Relaxed structures from a DFT study of Sn on Hf's site in HfO2 (P21/c)

They can include metastable forms and reference structures, such as a clean host or a free molecule. Learned potentials proposed many of the starting structures, and made any amorphous part.

A periodic cell (Hf47O96Sn, charge +1, net moment 1 μB), relaxed in HSE06:
144
Lattice="-4.2463 10.3485 -5.2284 4.2463 10.3485 5.2284 11.134 -5.1742 -5.2284" pbc="T T T"
Hf 7.779 7.542 -8.932
O 6.208 6.432 -7.956
O 6.682 3.915 -7.728
O 6.692 9.091 -7.733
O 8.531 1.696 -7.056
O 8.536 6.865 -7.058
O 3.405 6.889 -7.041
Hf 5.112 2.8 -6.758
Hf 5.122 7.978 -6.754
Hf -0.017 7.985 -6.746
Hf 7.34 0.218 -6.316
Hf 2.221 5.397 -6.299
Hf 7.343 5.387 -6.318
Hf 7.37 10.546 -6.317
Hf 2.214 10.558 -6.305
O 9.047 -0.885 -6.021
O 3.929 4.296 -6.021
O 9.039 4.267 -5.996
O -1.204 9.466 -6.017
O 3.935 9.477 -6.027
O 9.059 9.451 -6.011
O 5.788 11.701 -5.37
O 10.892 -3.847 -5.344
O 5.765 1.325 -5.344
O 10.904 1.331 -5.346
O 0.645 6.512 -5.338
O 5.773 6.505 -5.337
O 10.895 6.503 -5.342
O 0.641 11.688 -5.341
O 10.892 11.673 -5.342
O 6.245 3.841 -5.11
O 1.116 9.026 -5.109
O 6.248 9.02 -5.113
O 8.098 6.069 -4.452
O 8.096 0.908 -4.433
O 2.959 6.059 -4.425
O -2.167 11.233 -4.44
O 2.959 11.225 -4.432
O 8.079 11.22 -4.431
Hf 9.8 -0.222 -4.158
Hf 4.666 4.958 -4.146
Hf 9.801 4.967 -4.141
Hf -0.461 10.134 -4.137
Hf 4.669 10.132 -4.144
Hf 9.803 10.128 -4.133
Hf 9.803 15.308 -4.141
Hf 6.881 2.379 -3.705
Hf 12.051 2.373 -3.715
Hf 6.902 7.541 -3.707
Hf 12.034 7.545 -3.698
Hf 1.763 7.551 -3.697
Hf 1.767 12.718 -3.713
Hf 6.906 12.732 -3.708
Hf 12.029 12.716 -3.703
O 3.499 13.824 -3.487
O 8.616 -1.701 -3.407
O 3.487 3.461 -3.417
O -1.645 8.647 -3.401
O 8.605 8.635 -3.392
O 3.481 8.654 -3.41
O -1.644 13.816 -3.405
O 8.609 13.821 -3.407
O 8.585 3.517 -3.336
O 10.455 1.245 -2.739
O 5.346 1.262 -2.73
O 0.2 6.427 -2.732
O 5.314 6.448 -2.722
O 10.468 6.412 -2.724
O 0.204 11.605 -2.729
O 5.334 11.61 -2.747
O 10.455 11.602 -2.728
O 5.338 16.793 -2.712
O 5.803 -1.253 -2.495
O 0.681 3.915 -2.505
O 5.785 3.938 -2.5
O 10.924 3.877 -2.473
O 0.673 9.092 -2.492
O 5.807 9.087 -2.498
O 10.924 9.085 -2.494
O 0.679 14.259 -2.504
O 5.799 14.28 -2.491
O 2.52 1.701 -1.826
O 7.637 1.724 -1.803
O 12.782 1.692 -1.832
O 7.681 6.782 -1.835
O 2.512 6.89 -1.817
O 12.775 6.876 -1.817
O 2.525 12.068 -1.837
O 7.645 12.056 -1.823
O 2.528 17.221 -1.829
Sn 9.409 2.685 -1.596
Hf -0.893 2.799 -1.532
Hf 4.222 2.797 -1.532
Hf -0.896 7.972 -1.525
Hf 4.211 8.005 -1.53
Hf 9.364 7.968 -1.525
Hf -0.889 13.141 -1.527
Hf 4.242 13.142 -1.534
Hf 1.33 0.213 -1.088
Hf 1.334 5.385 -1.096
Hf 6.346 5.436 -1.097
Hf 11.591 5.378 -1.08
Hf 1.332 10.573 -1.089
Hf 6.466 10.561 -1.092
Hf 1.334 15.733 -1.09
O 8.115 4.204 -0.77
O 3.055 4.297 -0.797
O 13.296 4.282 -0.789
O 8.163 9.438 -0.789
O 3.042 9.485 -0.796
O 3.057 14.642 -0.82
O 4.863 6.521 -0.117
O 9.994 6.489 -0.111
O 4.892 11.684 -0.128
O 0.237 3.841 0.107
O 5.373 3.857 0.107
O 10.455 3.866 0.126
O 0.239 9.026 0.127
O 5.36 9.021 0.115
O 10.492 9.01 0.116
O 0.241 14.19 0.118
O 5.365 14.192 0.112
O 0.236 19.364 0.115
O 2.081 6.047 0.792
O 7.208 6.053 0.761
O 12.324 6.052 0.798
O 2.085 11.239 0.787
O 7.209 11.224 0.789
O 2.084 16.404 0.783
Hf 3.781 4.952 1.099
Hf 8.959 5.006 1.144
Hf 3.796 10.139 1.089
Hf 8.919 10.129 1.087
Hf 3.794 15.307 1.08
Hf 6.027 7.549 1.532
Hf 11.161 7.558 1.535
Hf 6.02 12.72 1.521
O 2.609 8.647 1.818
O 7.735 8.642 1.826
O 2.606 13.82 1.818
O 4.453 6.426 2.498
O 4.449 11.605 2.495
O 4.925 9.088 2.73
Hf 3.357 7.972 3.704

A periodic cell (Hf47O96Sn), relaxed in HSE06:
144
Lattice="-4.2463 10.3485 -5.2284 4.2463 10.3485 5.2284 11.134 -5.1742 -5.2284" pbc="T T T"
Hf 7.783 7.551 -8.932
O 6.211 6.436 -7.959
O 6.691 3.922 -7.729
O 6.687 9.098 -7.73
O 8.525 1.708 -7.048
O 3.402 6.885 -7.045
O 8.528 6.885 -7.049
Hf 5.112 2.807 -6.759
Hf -0.015 7.972 -6.755
Hf 5.113 7.984 -6.757
Hf 7.338 0.214 -6.319
Hf 2.214 5.393 -6.311
Hf 7.341 5.396 -6.319
Hf 2.208 10.559 -6.313
Hf 7.343 10.572 -6.318
O 9.051 -0.881 -6.027
O 3.928 4.301 -6.024
O 9.054 4.3 -6.026
O -1.199 9.466 -6.025
O 3.926 9.472 -6.022
O 9.053 9.472 -6.025
O 5.765 11.737 -5.369
O 10.9 -3.843 -5.345
O 5.763 1.332 -5.349
O 10.897 1.333 -5.342
O 0.641 6.505 -5.339
O 5.771 6.517 -5.344
O 10.896 6.507 -5.342
O 0.638 11.677 -5.344
O 10.894 11.68 -5.346
O 6.242 3.849 -5.119
O 1.116 9.017 -5.108
O 6.24 9.039 -5.112
O 8.081 0.881 -4.441
O 2.96 6.059 -4.43
O 8.084 6.059 -4.437
O -2.167 11.229 -4.434
O 2.957 11.231 -4.436
O 8.069 11.226 -4.433
Hf 9.792 -0.215 -4.148
Hf 4.671 4.964 -4.141
Hf 9.79 4.961 -4.138
Hf -0.455 10.135 -4.139
Hf 4.665 10.138 -4.14
Hf 9.795 10.135 -4.143
Hf 9.805 15.313 -4.145
Hf 6.877 2.369 -3.72
Hf 12.029 2.372 -3.701
Hf 1.772 7.548 -3.696
Hf 12.028 7.542 -3.698
Hf 6.898 7.552 -3.702
Hf 1.776 12.722 -3.701
Hf 6.903 12.741 -3.702
Hf 12.027 12.722 -3.702
O 8.611 -1.701 -3.408
O 3.488 3.468 -3.412
O 8.597 3.464 -3.424
O -1.638 8.641 -3.408
O 3.487 8.648 -3.407
O 8.614 8.641 -3.412
O -1.637 13.817 -3.411
O 3.486 13.816 -3.399
O 8.625 13.818 -3.407
O 5.326 1.253 -2.734
O 10.44 1.256 -2.727
O 0.201 6.431 -2.726
O 5.334 6.429 -2.731
O 10.46 6.416 -2.728
O 0.203 11.605 -2.729
O 5.333 11.605 -2.739
O 10.455 11.605 -2.733
O 5.335 16.777 -2.724
O 5.8 -1.259 -2.497
O 0.676 3.916 -2.497
O 5.803 3.915 -2.504
O 10.903 3.886 -2.467
O 0.676 9.091 -2.491
O 5.805 9.09 -2.499
O 10.928 9.089 -2.5
O 0.679 14.266 -2.499
O 5.802 14.263 -2.48
O 2.521 1.706 -1.821
O 7.621 1.7 -1.833
O 12.779 1.701 -1.828
O 2.522 6.879 -1.819
O 7.652 6.875 -1.827
O 12.771 6.877 -1.818
O 2.521 12.049 -1.82
O 7.647 12.061 -1.815
O 2.523 17.221 -1.826
Sn 9.331 2.761 -1.574
Hf -0.898 2.797 -1.528
Hf 4.233 2.802 -1.527
Hf -0.898 7.978 -1.524
Hf 4.238 7.972 -1.525
Hf 9.361 7.975 -1.526
Hf -0.893 13.152 -1.527
Hf 4.23 13.15 -1.522
Hf 1.335 0.213 -1.09
Hf 1.332 5.388 -1.087
Hf 6.482 5.373 -1.092
Hf 11.577 5.378 -1.073
Hf 1.334 10.564 -1.083
Hf 6.463 10.566 -1.093
Hf 1.332 15.736 -1.086
O 3.046 4.292 -0.796
O 8.207 4.272 -0.79
O 13.305 4.294 -0.794
O 3.046 9.462 -0.792
O 8.173 9.465 -0.798
O 3.043 14.638 -0.789
O 4.9 6.495 -0.122
O 10.018 6.517 -0.111
O 4.891 11.676 -0.118
O 0.234 3.845 0.114
O 5.367 3.84 0.112
O 0.234 9.023 0.131
O 5.365 9.011 0.113
O 10.491 9.023 0.116
O 0.234 14.193 0.117
O 5.362 14.192 0.122
O 0.242 19.366 0.112
O 10.532 3.887 0.168
O 7.218 6.044 0.781
O 2.081 6.055 0.793
O 12.344 6.066 0.796
O 2.084 11.231 0.793
O 7.204 11.224 0.795
O 2.079 16.405 0.794
Hf 8.935 4.947 1.095
Hf 3.796 4.959 1.083
Hf 3.796 10.131 1.085
Hf 8.915 10.128 1.086
Hf 3.791 15.306 1.09
Hf 6.026 7.535 1.519
Hf 11.147 7.547 1.527
Hf 6.021 12.72 1.527
O 2.598 8.649 1.822
O 7.735 8.634 1.816
O 2.604 13.816 1.821
O 4.451 6.431 2.493
O 4.45 11.603 2.497
O 4.925 9.089 2.725
Hf 3.354 7.979 3.699

A periodic cell (Hf47O96Sn, charge -2), relaxed in HSE06:
144
Lattice="-4.2463 10.3485 -5.2284 4.2463 10.3485 5.2284 11.134 -5.1742 -5.2284" pbc="T T T"
Hf 7.776 7.546 -8.915
O 6.216 6.408 -7.948
O 6.711 3.909 -7.725
O 6.696 9.012 -7.699
O 8.531 1.716 -7.038
O 3.393 6.875 -7.046
O 8.539 6.881 -7.048
Hf 5.117 2.811 -6.763
Hf -0.018 7.972 -6.76
Hf 5.117 7.97 -6.74
Hf 7.348 0.217 -6.311
Hf 2.203 5.385 -6.315
Hf 7.351 5.387 -6.316
Hf 2.185 10.538 -6.313
Hf 7.366 10.573 -6.309
O 9.085 4.327 -6.078
O 9.057 -0.886 -6.045
O 3.905 4.281 -6.019
O -1.189 9.488 -6.036
O 3.941 9.495 -6.034
O 9.072 9.462 -6.024
O 5.771 1.332 -5.353
O 10.898 1.327 -5.381
O 10.904 -3.837 -5.337
O 0.631 6.497 -5.349
O 5.754 6.474 -5.347
O 10.905 6.505 -5.347
O 0.63 11.672 -5.337
O 10.927 11.687 -5.346
O 6.218 3.851 -5.139
O 1.103 8.997 -5.121
O 6.247 8.952 -5.118
O 5.915 11.5 -5.129
O 6.371 14.339 -4.926
O 8.226 11.316 -4.457
O 8.094 0.869 -4.425
O 2.947 6.045 -4.432
O 8.095 6.077 -4.447
O -2.172 11.213 -4.416
O 2.958 11.218 -4.427
Hf 9.825 4.946 -4.155
Hf 9.819 -0.238 -4.145
Hf 4.667 4.963 -4.145
Hf -0.454 10.134 -4.145
Hf 4.698 10.144 -4.13
Hf 9.817 10.14 -4.141
Hf 9.795 15.314 -4.146
Hf 6.875 2.37 -3.736
Hf 12.028 2.381 -3.701
Hf 1.774 7.543 -3.708
Hf 6.907 7.54 -3.706
Hf 12.014 7.529 -3.692
Hf 1.785 12.721 -3.708
Hf 6.905 12.723 -3.696
Hf 12.029 12.723 -3.699
O 8.559 3.5 -3.55
O 8.616 -1.704 -3.398
O 3.465 3.475 -3.41
O -1.622 8.618 -3.439
O 3.486 8.614 -3.423
O 8.606 8.671 -3.41
O -1.636 13.813 -3.413
O 3.49 13.81 -3.413
O 8.641 13.831 -3.389
O 10.645 1.089 -2.823
O 5.195 1.25 -2.769
O 11.128 4.06 -2.676
O 0.207 6.427 -2.742
O 5.315 6.45 -2.74
O 10.4 6.474 -2.727
O 0.201 11.604 -2.733
O 5.297 11.621 -2.664
O 10.475 11.605 -2.72
O 5.328 16.79 -2.727
O 5.801 -1.258 -2.506
O 0.659 3.915 -2.488
O 5.78 3.942 -2.518
O 0.689 9.098 -2.531
O 5.796 9.112 -2.501
O 10.942 9.098 -2.496
O 0.681 14.265 -2.503
O 5.778 14.259 -2.438
O 7.397 1.728 -1.858
O 2.495 1.729 -1.799
O 12.802 1.726 -1.815
O 2.512 6.887 -1.821
O 7.61 6.941 -1.801
O 12.758 6.871 -1.825
O 7.653 12.049 -1.822
O 2.5 12.071 -1.814
O 2.504 17.253 -1.791
Hf -0.91 2.785 -1.529
Hf 4.243 2.794 -1.542
Sn 9.228 2.766 -1.534
Hf -0.881 7.976 -1.542
Hf 4.228 7.98 -1.54
Hf 9.356 7.986 -1.528
Hf -0.885 13.149 -1.53
Hf 4.228 13.148 -1.512
Hf 1.333 0.22 -1.079
Hf 1.335 5.39 -1.085
Hf 6.448 5.416 -1.072
Hf 11.555 5.351 -1.093
Hf 1.33 10.557 -1.098
Hf 6.444 10.576 -1.081
Hf 1.335 15.736 -1.087
O 3.05 4.292 -0.804
O 13.318 4.308 -0.803
O 8.148 4.457 -0.761
O 3.057 9.488 -0.818
O 8.165 9.489 -0.801
O 3.049 14.659 -0.797
O 4.863 6.522 -0.111
O 10.017 6.543 -0.108
O 4.87 11.689 -0.089
O 0.251 8.996 0.037
O 0.244 3.837 0.119
O 5.362 3.841 0.109
O 5.362 9.027 0.112
O 10.492 9.035 0.114
O 0.253 14.185 0.111
O 5.351 14.192 0.142
O 0.246 19.371 0.121
O 2.101 6.056 0.772
O 7.169 6.084 0.842
O 12.382 6.11 0.78
O 2.072 11.214 0.793
O 7.178 11.23 0.797
O 2.072 16.384 0.815
Hf 3.79 4.961 1.077
Hf 8.922 4.97 1.089
Hf 3.788 10.134 1.087
Hf 8.9 10.133 1.083
Hf 3.785 15.302 1.096
Hf 11.157 7.546 1.517
Hf 5.999 7.56 1.535
Hf 6.008 12.725 1.541
O 2.673 8.598 1.787
O 7.723 8.645 1.823
O 2.607 13.792 1.807
O 4.453 6.422 2.505
O 4.435 11.6 2.51
O 4.938 9.107 2.741
Hf 3.357 7.98 3.704

A periodic cell (Hf47O96Sn, charge +1, net moment 1 μB), relaxed in DD-r2SCAN (22% exact exchange):
144
Lattice="-4.2408 10.328 -5.2028 4.2408 10.328 5.2028 11.0645 -5.164 -5.2028" pbc="T T T"
Hf 7.714 7.531 -8.889
O 6.147 6.417 -7.912
O 6.633 3.91 -7.696
O 6.643 9.076 -7.7
O 8.453 1.715 -7
O 3.352 6.898 -6.986
O 8.458 6.876 -7.004
Hf 5.07 2.79 -6.724
Hf -0.034 7.968 -6.711
Hf 5.079 7.959 -6.721
Hf 7.285 0.214 -6.283
Hf 2.191 5.383 -6.267
Hf 7.287 5.374 -6.288
Hf 2.187 10.539 -6.274
Hf 7.314 10.521 -6.286
O 9.001 -0.862 -6.009
O 3.908 4.309 -6.009
O 8.996 4.284 -5.992
O -1.2 9.471 -6.006
O 3.917 9.485 -6.02
O 9.013 9.454 -6
O 10.817 -3.837 -5.312
O 5.716 1.324 -5.312
O 10.829 1.33 -5.314
O 0.62 6.502 -5.306
O 5.722 6.494 -5.306
O 10.821 6.494 -5.31
O 0.618 11.668 -5.308
O 5.738 11.678 -5.339
O 10.817 11.653 -5.31
O 6.207 3.831 -5.09
O 1.105 9.008 -5.089
O 6.21 8.999 -5.093
O 8.027 0.88 -4.387
O 2.917 6.025 -4.383
O 8.03 6.035 -4.413
O -2.184 11.189 -4.398
O 2.918 11.182 -4.389
O 8.012 11.178 -4.391
Hf 9.742 -0.22 -4.137
Hf 4.633 4.952 -4.126
Hf 9.742 4.959 -4.123
Hf -0.467 10.119 -4.116
Hf 4.639 10.117 -4.124
Hf 9.745 10.111 -4.112
Hf 9.744 15.28 -4.119
Hf 6.84 2.381 -3.685
Hf 11.981 2.371 -3.698
Hf 1.743 7.54 -3.679
Hf 6.857 7.529 -3.69
Hf 11.963 7.534 -3.679
Hf 1.751 12.698 -3.691
Hf 6.858 12.708 -3.691
Hf 11.958 12.695 -3.684
O 3.488 13.775 -3.477
O 8.581 -1.723 -3.411
O 3.478 3.432 -3.418
O -1.63 8.608 -3.405
O 3.47 8.617 -3.413
O 8.567 8.598 -3.393
O -1.629 13.767 -3.408
O 8.571 13.771 -3.41
O 8.558 3.48 -3.348
O 10.39 1.24 -2.72
O 5.311 1.259 -2.708
O 0.185 6.413 -2.712
O 5.27 6.437 -2.704
O 10.402 6.396 -2.706
O 0.189 11.581 -2.71
O 5.294 11.584 -2.727
O 10.39 11.576 -2.709
O 5.297 16.756 -2.692
O 5.776 -1.247 -2.488
O 0.678 3.91 -2.496
O 5.758 3.936 -2.493
O 10.869 3.871 -2.463
O 0.67 9.078 -2.485
O 5.78 9.071 -2.491
O 10.87 9.069 -2.485
O 0.675 14.234 -2.495
O 5.774 14.253 -2.483
O 2.489 1.721 -1.796
O 12.699 1.711 -1.804
O 7.581 1.758 -1.762
O 7.626 6.782 -1.811
O 2.479 6.901 -1.787
O 12.692 6.884 -1.786
O 2.493 12.065 -1.806
O 7.589 12.051 -1.796
O 2.496 17.209 -1.8
Sn 9.368 2.678 -1.59
Hf -0.891 2.791 -1.523
Hf 4.201 2.788 -1.523
Hf 9.315 7.948 -1.517
Hf -0.893 7.953 -1.518
Hf 4.186 7.99 -1.522
Hf -0.887 13.112 -1.519
Hf 4.217 13.115 -1.525
Hf 1.32 0.211 -1.081
Hf 1.324 5.372 -1.09
Hf 6.298 5.431 -1.093
Hf 11.529 5.365 -1.074
Hf 1.32 10.55 -1.084
Hf 6.43 10.537 -1.085
Hf 1.324 15.699 -1.082
O 8.087 4.226 -0.801
O 3.057 4.313 -0.812
O 13.242 4.294 -0.803
O 8.135 9.438 -0.801
O 3.041 9.491 -0.811
O 3.055 14.635 -0.83
O 4.829 6.515 -0.109
O 9.935 6.473 -0.107
O 4.862 11.663 -0.12
O 0.245 3.831 0.101
O 5.358 3.85 0.103
O 10.398 3.851 0.114
O 0.246 9.006 0.121
O 5.341 9.002 0.111
O 10.447 8.988 0.111
O 0.247 14.16 0.114
O 5.346 14.163 0.107
O 0.242 19.324 0.11
O 2.057 6.012 0.809
O 7.16 6.023 0.774
O 12.248 6.016 0.814
O 2.062 11.195 0.805
O 7.164 11.182 0.805
O 2.061 16.351 0.8
Hf 3.769 4.945 1.096
Hf 8.914 4.996 1.146
Hf 3.783 10.124 1.084
Hf 8.883 10.113 1.083
Hf 3.78 15.28 1.078
Hf 6.001 7.539 1.527
Hf 11.108 7.545 1.528
Hf 5.995 12.699 1.514
O 2.618 8.608 1.79
O 7.718 8.606 1.801
O 2.614 13.771 1.792
O 4.433 6.412 2.492
O 4.429 11.58 2.489
O 4.916 9.073 2.713
Hf 3.353 7.953 3.687

A periodic cell (Hf47O96Sn), relaxed in DD-r2SCAN (22% exact exchange):
144
Lattice="-4.2408 10.328 -5.2028 4.2408 10.328 5.2028 11.0645 -5.164 -5.2028" pbc="T T T"
Hf 7.717 7.539 -8.887
O 6.151 6.422 -7.914
O 6.641 3.917 -7.696
O 6.638 9.085 -7.697
O 8.448 1.726 -6.994
O 3.35 6.893 -6.991
O 8.45 6.893 -6.995
Hf 5.069 2.799 -6.724
Hf -0.032 7.955 -6.721
Hf 5.07 7.965 -6.723
Hf 7.282 0.211 -6.287
Hf 2.183 5.38 -6.28
Hf 7.284 5.382 -6.287
Hf 2.178 10.537 -6.282
Hf 7.285 10.548 -6.285
O 9.004 -0.857 -6.014
O 3.906 4.313 -6.012
O 9.006 4.312 -6.013
O -1.197 9.468 -6.012
O 3.904 9.475 -6.01
O 9.004 9.474 -6.013
O 10.824 -3.833 -5.313
O 5.713 1.332 -5.316
O 10.821 1.333 -5.308
O 0.616 6.495 -5.307
O 5.72 6.505 -5.312
O 10.82 6.496 -5.309
O 0.613 11.657 -5.312
O 5.712 11.714 -5.335
O 10.818 11.66 -5.313
O 6.203 3.839 -5.098
O 1.102 8.998 -5.088
O 6.201 9.017 -5.092
O 8.014 0.86 -4.4
O 2.918 6.026 -4.389
O 8.016 6.026 -4.396
O -2.184 11.187 -4.393
O 2.915 11.189 -4.395
O 8.002 11.184 -4.392
Hf 9.733 -0.21 -4.125
Hf 4.638 4.958 -4.12
Hf 9.731 4.954 -4.116
Hf -0.464 10.118 -4.118
Hf 4.633 10.122 -4.12
Hf 9.736 10.118 -4.122
Hf 9.745 15.286 -4.123
Hf 6.833 2.369 -3.699
Hf 11.957 2.372 -3.681
Hf 1.751 7.537 -3.678
Hf 6.852 7.541 -3.683
Hf 11.956 7.531 -3.68
Hf 1.754 12.7 -3.682
Hf 6.856 12.718 -3.684
Hf 11.955 12.701 -3.684
O 8.574 -1.718 -3.409
O 3.476 3.441 -3.412
O 8.561 3.438 -3.421
O -1.627 8.604 -3.409
O 3.474 8.611 -3.408
O 8.576 8.603 -3.412
O -1.625 13.77 -3.411
O 3.473 13.77 -3.4
O 8.586 13.77 -3.409
O 5.286 1.25 -2.714
O 10.37 1.255 -2.705
O 0.186 6.417 -2.706
O 5.293 6.415 -2.711
O 10.394 6.403 -2.708
O 0.186 11.581 -2.709
O 5.292 11.58 -2.718
O 10.389 11.581 -2.713
O 5.294 16.742 -2.706
O 5.771 -1.253 -2.489
O 0.672 3.912 -2.49
O 5.773 3.91 -2.495
O 10.847 3.881 -2.459
O 0.671 9.076 -2.483
O 5.775 9.075 -2.491
O 10.873 9.074 -2.492
O 0.674 14.241 -2.491
O 5.773 14.238 -2.474
O 2.489 1.724 -1.793
O 7.568 1.718 -1.803
O 12.695 1.719 -1.799
O 2.49 6.886 -1.791
O 7.595 6.881 -1.798
O 12.688 6.886 -1.79
O 2.488 12.047 -1.792
O 7.589 12.058 -1.787
O 2.491 17.208 -1.798
Sn 9.284 2.755 -1.563
Hf -0.897 2.79 -1.519
Hf 4.209 2.794 -1.518
Hf -0.897 7.959 -1.515
Hf 4.214 7.954 -1.517
Hf 9.313 7.956 -1.518
Hf -0.892 13.123 -1.518
Hf 4.207 13.122 -1.514
Hf 1.323 0.21 -1.084
Hf 1.32 5.375 -1.081
Hf 6.445 5.36 -1.086
Hf 11.516 5.365 -1.069
Hf 1.322 10.54 -1.077
Hf 6.426 10.542 -1.086
Hf 1.321 15.703 -1.08
O 3.042 4.305 -0.809
O 8.177 4.28 -0.805
O 13.251 4.307 -0.808
O 3.043 9.465 -0.806
O 8.145 9.467 -0.811
O 3.04 14.631 -0.802
O 4.869 6.486 -0.115
O 9.962 6.504 -0.105
O 4.86 11.656 -0.111
O 0.239 3.836 0.109
O 5.346 3.832 0.108
O 0.239 9.004 0.126
O 5.345 8.993 0.108
O 10.446 9.003 0.111
O 0.239 14.164 0.112
O 5.342 14.163 0.116
O 0.246 19.326 0.107
O 10.481 3.871 0.155
O 2.057 6.024 0.809
O 7.171 6.013 0.795
O 12.269 6.032 0.812
O 2.061 11.189 0.809
O 7.156 11.183 0.81
O 2.056 16.353 0.809
Hf 8.895 4.94 1.089
Hf 3.781 4.953 1.079
Hf 3.782 10.115 1.081
Hf 8.877 10.113 1.082
Hf 3.777 15.28 1.086
Hf 6 7.524 1.512
Hf 11.094 7.535 1.52
Hf 5.994 12.699 1.52
O 2.605 8.612 1.796
O 7.717 8.598 1.79
O 2.611 13.769 1.794
O 4.429 6.417 2.488
O 4.428 11.579 2.491
O 4.916 9.073 2.707
Hf 3.35 7.96 3.682

A periodic cell (Hf47O96Sn, charge -2), relaxed in DD-r2SCAN (22% exact exchange):
144
Lattice="-4.2408 10.328 -5.2028 4.2408 10.328 5.2028 11.0645 -5.164 -5.2028" pbc="T T T"
Hf 7.715 7.533 -8.872
O 6.158 6.394 -7.903
O 6.665 3.904 -7.692
O 6.65 8.995 -7.666
O 8.457 1.733 -6.983
O 3.342 6.885 -6.989
O 8.467 6.885 -6.996
Hf 5.076 2.802 -6.731
Hf -0.034 7.952 -6.727
Hf 5.077 7.952 -6.707
Hf 7.295 0.212 -6.28
Hf 2.174 5.37 -6.284
Hf 7.299 5.373 -6.284
Hf 2.157 10.515 -6.284
Hf 7.311 10.549 -6.278
O 9.039 4.335 -6.061
O 9.013 -0.863 -6.033
O 3.886 4.294 -6.009
O -1.183 9.488 -6.025
O 3.924 9.507 -6.03
O 9.029 9.461 -6.012
O 10.833 -3.827 -5.306
O 5.722 1.331 -5.322
O 10.826 1.326 -5.348
O 0.609 6.487 -5.317
O 5.707 6.464 -5.315
O 10.832 6.493 -5.315
O 0.605 11.65 -5.306
O 10.856 11.664 -5.315
O 6.182 3.841 -5.118
O 6.211 8.932 -5.098
O 1.093 8.979 -5.101
O 5.876 11.474 -5.096
O 6.337 14.31 -4.906
O 8.027 0.846 -4.378
O 2.905 6.009 -4.389
O 8.031 6.042 -4.404
O -2.186 11.168 -4.376
O 2.916 11.172 -4.386
O 8.168 11.275 -4.416
Hf 9.764 -0.236 -4.123
Hf 9.77 4.938 -4.131
Hf 4.636 4.957 -4.125
Hf -0.46 10.116 -4.124
Hf 4.666 10.127 -4.109
Hf 9.765 10.122 -4.121
Hf 9.741 15.286 -4.124
Hf 6.827 2.369 -3.719
Hf 11.958 2.377 -3.68
Hf 1.755 7.531 -3.69
Hf 6.864 7.529 -3.687
Hf 11.947 7.517 -3.675
Hf 1.766 12.698 -3.692
Hf 6.862 12.701 -3.679
Hf 11.962 12.7 -3.682
O 8.526 3.467 -3.541
O 8.582 -1.722 -3.399
O 3.457 3.444 -3.414
O -1.606 8.579 -3.439
O 3.479 8.571 -3.429
O 8.572 8.632 -3.411
O -1.62 13.764 -3.416
O 3.482 13.761 -3.42
O 8.605 13.784 -3.39
O 10.585 1.081 -2.805
O 5.16 1.24 -2.752
O 11.07 4.052 -2.662
O 0.195 6.412 -2.723
O 5.278 6.435 -2.721
O 10.34 6.458 -2.709
O 0.189 11.577 -2.715
O 10.415 11.58 -2.702
O 5.291 16.752 -2.709
O 5.258 11.594 -2.646
O 5.774 -1.255 -2.499
O 0.659 3.909 -2.48
O 5.751 3.94 -2.513
O 0.688 9.081 -2.522
O 5.77 9.096 -2.494
O 10.891 9.081 -2.488
O 0.68 14.238 -2.498
O 5.751 14.231 -2.431
O 2.468 1.745 -1.772
O 12.725 1.74 -1.789
O 7.32 1.771 -1.817
O 2.482 6.895 -1.794
O 12.682 6.877 -1.799
O 7.553 6.951 -1.771
O 7.599 12.046 -1.795
O 2.47 12.07 -1.788
O 2.475 17.239 -1.765
Hf -0.905 2.777 -1.52
Hf 4.224 2.785 -1.534
Sn 9.161 2.76 -1.526
Hf -0.877 7.956 -1.532
Hf 4.208 7.961 -1.533
Hf 9.31 7.967 -1.519
Hf -0.88 13.119 -1.522
Hf 4.207 13.118 -1.505
Hf 1.325 0.215 -1.074
Hf 11.497 5.337 -1.087
Hf 1.327 5.377 -1.08
Hf 6.415 5.401 -1.07
Hf 1.322 10.534 -1.093
Hf 6.41 10.552 -1.077
Hf 1.327 15.701 -1.083
O 3.052 4.304 -0.82
O 13.269 4.319 -0.816
O 8.133 4.477 -0.789
O 3.058 9.49 -0.834
O 8.14 9.491 -0.817
O 3.05 14.651 -0.813
O 4.837 6.511 -0.107
O 9.965 6.533 -0.101
O 4.843 11.668 -0.084
O 0.258 8.977 0.035
O 0.253 3.828 0.113
O 5.347 3.831 0.101
O 5.344 9.005 0.106
O 10.45 9.014 0.108
O 0.265 14.152 0.104
O 5.335 14.161 0.135
O 0.256 19.33 0.115
O 2.084 6.026 0.784
O 12.317 6.081 0.795
O 2.055 11.172 0.804
O 7.132 11.183 0.812
O 2.053 16.33 0.829
O 7.123 6.042 0.856
Hf 3.78 4.954 1.071
Hf 8.887 4.962 1.083
Hf 3.777 10.115 1.083
Hf 8.863 10.113 1.075
Hf 3.774 15.274 1.091
Hf 5.976 7.545 1.525
Hf 11.108 7.534 1.51
Hf 5.984 12.702 1.533
O 2.679 8.563 1.762
O 7.709 8.603 1.793
O 2.618 13.744 1.78
O 4.436 6.407 2.496
O 4.418 11.573 2.503
O 4.931 9.089 2.721
Hf 3.356 7.961 3.686
